Relaxed structures from a DFT study of Pb on Ru's site at the coherent twin boundary on (111) in Ru (Fm-3m)

They can include metastable forms and reference structures, such as a clean host or a free molecule. Learned potentials proposed many of the starting structures, and made any amorphous part.

A guest at one site (PbRu191), relaxed in r2SCAN:
192
Lattice="8.0305 -4.6364 0 0 9.2729 0 0 0 34.8831" pbc="T T T"
Ru 4.015 -2.318 0.041
Ru 6.638 -2.225 0.041
Pb 0 0 0.041
Ru 2.785 0 0.041
Ru 5.354 0 0.041
Ru 6.638 2.225 0.041
Ru 4.015 2.318 0.041
Ru 1.392 2.412 0.041
Ru 0 4.636 0.041
Ru 2.677 4.636 0.041
Ru 5.246 4.636 0.041
Ru 1.392 6.861 0.041
Ru 5.374 -3.103 2.222
Ru 4.008 -0.782 2.247
Ru 6.704 -0.775 2.247
Ru 2.657 1.534 2.222
Ru 5.35 1.557 2.247
Ru 1.327 3.862 2.247
Ru 4.023 3.855 2.247
Ru 0 6.205 2.222
Ru 2.681 6.193 2.247
Ru 1.396 -0.806 2.337
Ru 0 1.612 2.337
Ru 6.634 3.83 2.337
Ru 6.695 -3.866 4.422
Ru 2.685 -1.55 4.404
Ru 5.354 -1.539 4.422
Ru 1.335 0.771 4.422
Ru 4.021 0.769 4.422
Ru 6.686 0.769 4.422
Ru 0 3.1 4.404
Ru 2.677 3.098 4.422
Ru 5.346 3.086 4.404
Ru 1.344 5.406 4.422
Ru 4.009 5.406 4.422
Ru 0 7.731 4.422
Ru 4.027 -2.325 6.649
Ru 6.688 -2.317 6.649
Ru 0 0 6.642
Ru 2.68 0.002 6.649
Ru 5.354 0 6.625
Ru 1.342 2.32 6.649
Ru 4.004 2.312 6.649
Ru 6.693 2.314 6.649
Ru 0 4.65 6.649
Ru 2.677 4.636 6.625
Ru 5.351 4.639 6.649
Ru 1.338 6.951 6.649
Ru 5.354 -3.091 8.777
Ru 1.338 -0.773 8.778
Ru 4.017 -0.773 8.777
Ru 6.692 -0.772 8.777
Ru 0 1.545 8.778
Ru 2.676 1.545 8.777
Ru 5.353 1.544 8.777
Ru 1.339 3.865 8.777
Ru 4.014 3.864 8.777
Ru 6.692 3.864 8.778
Ru 0 6.182 8.777
Ru 2.678 6.181 8.777
Ru 4.012 -2.316 10.911
Ru 6.694 -2.317 10.911
Ru 0 0 10.913
Ru 2.677 -0.002 10.911
Ru 5.354 0 10.906
Ru 1.337 2.32 10.911
Ru 4.018 2.32 10.911
Ru 6.69 2.319 10.911
Ru 0 4.633 10.911
Ru 2.677 4.636 10.906
Ru 5.353 4.634 10.911
Ru 1.341 6.955 10.911
Ru 6.691 -3.863 13.133
Ru 2.676 -1.545 13.133
Ru 5.353 -1.547 13.133
Ru 1.339 0.773 13.133
Ru 4.015 0.774 13.133
Ru 6.693 0.773 13.133
Ru 0 3.09 13.133
Ru 2.678 3.09 13.133
Ru 5.354 3.091 13.133
Ru 1.337 5.409 13.133
Ru 4.016 5.41 13.133
Ru 0 7.726 13.133
Ru 5.353 -3.091 15.294
Ru 1.338 -0.772 15.296
Ru 4.016 -0.773 15.295
Ru 6.692 -0.772 15.295
Ru 0 1.545 15.296
Ru 2.677 1.546 15.294
Ru 5.354 1.545 15.295
Ru 1.339 3.864 15.295
Ru 4.015 3.864 15.295
Ru 6.693 3.864 15.296
Ru 0 6.182 15.294
Ru 2.677 6.181 15.295
Ru 4.015 -2.318 17.482
Ru 6.692 -2.318 17.482
Ru 0 0 17.482
Ru 2.677 0 17.482
Ru 5.354 0 17.482
Ru 1.338 2.318 17.482
Ru 4.015 2.318 17.482
Ru 6.692 2.318 17.482
Ru 0 4.636 17.482
Ru 2.677 4.636 17.482
Ru 5.354 4.636 17.482
Ru 1.338 6.955 17.482
Ru 6.693 -3.864 19.669
Ru 2.677 -1.546 19.671
Ru 5.354 -1.545 19.67
Ru 1.338 0.772 19.669
Ru 4.016 0.773 19.67
Ru 6.692 0.772 19.67
Ru 0 3.091 19.671
Ru 2.677 3.092 19.67
Ru 5.353 3.091 19.671
Ru 1.339 5.409 19.67
Ru 4.015 5.409 19.67
Ru 0 7.728 19.669
Ru 5.354 -3.091 21.832
Ru 1.339 -0.773 21.832
Ru 4.015 -0.774 21.832
Ru 6.693 -0.773 21.832
Ru 0 1.546 21.832
Ru 2.676 1.545 21.832
Ru 5.353 1.547 21.832
Ru 1.337 3.864 21.832
Ru 4.016 3.863 21.832
Ru 6.691 3.863 21.832
Ru 0 6.182 21.832
Ru 2.678 6.183 21.832
Ru 4.018 -2.32 24.054
Ru 6.69 -2.319 24.054
Ru 0 0 24.052
Ru 2.677 0.002 24.054
Ru 5.354 0 24.059
Ru 1.341 2.318 24.054
Ru 4.012 2.316 24.054
Ru 6.694 2.317 24.054
Ru 0 4.64 24.054
Ru 2.677 4.636 24.059
Ru 5.353 4.639 24.054
Ru 1.337 6.953 24.054
Ru 6.692 -3.864 26.187
Ru 2.676 -1.545 26.187
Ru 5.353 -1.544 26.188
Ru 1.338 0.773 26.187
Ru 4.017 0.773 26.188
Ru 6.692 0.772 26.188
Ru 0 3.09 26.187
Ru 2.678 3.092 26.188
Ru 5.354 3.091 26.187
Ru 1.339 5.408 26.188
Ru 4.014 5.409 26.188
Ru 0 7.728 26.187
Ru 4.004 -2.312 28.316
Ru 6.693 -2.314 28.316
Ru 0 0 28.323
Ru 2.68 -0.002 28.316
Ru 5.354 0 28.34
Ru 1.338 2.322 28.316
Ru 4.027 2.325 28.316
Ru 6.688 2.317 28.316
Ru 0 4.623 28.316
Ru 2.677 4.636 28.34
Ru 5.351 4.634 28.316
Ru 1.342 6.953 28.316
Ru 1.335 -0.771 30.543
Ru 4.021 -0.769 30.543
Ru 6.686 -0.769 30.543
Ru 0 1.542 30.543
Ru 5.354 1.539 30.543
Ru 1.344 3.867 30.543
Ru 4.009 3.867 30.543
Ru 6.695 3.866 30.543
Ru 2.677 6.175 30.543
Ru 5.346 -3.086 30.561
Ru 2.685 1.55 30.561
Ru 0 6.173 30.561
Ru 6.634 -3.83 32.628
Ru 1.396 0.806 32.628
Ru 0 7.661 32.628
Ru 5.35 -1.557 32.718
Ru 2.657 -1.534 32.743
Ru 4.008 0.782 32.718
Ru 6.704 0.775 32.718
Ru 0 3.068 32.743
Ru 2.681 3.08 32.718
Ru 5.374 3.103 32.743
Ru 1.327 5.411 32.718
Ru 4.023 5.418 32.718
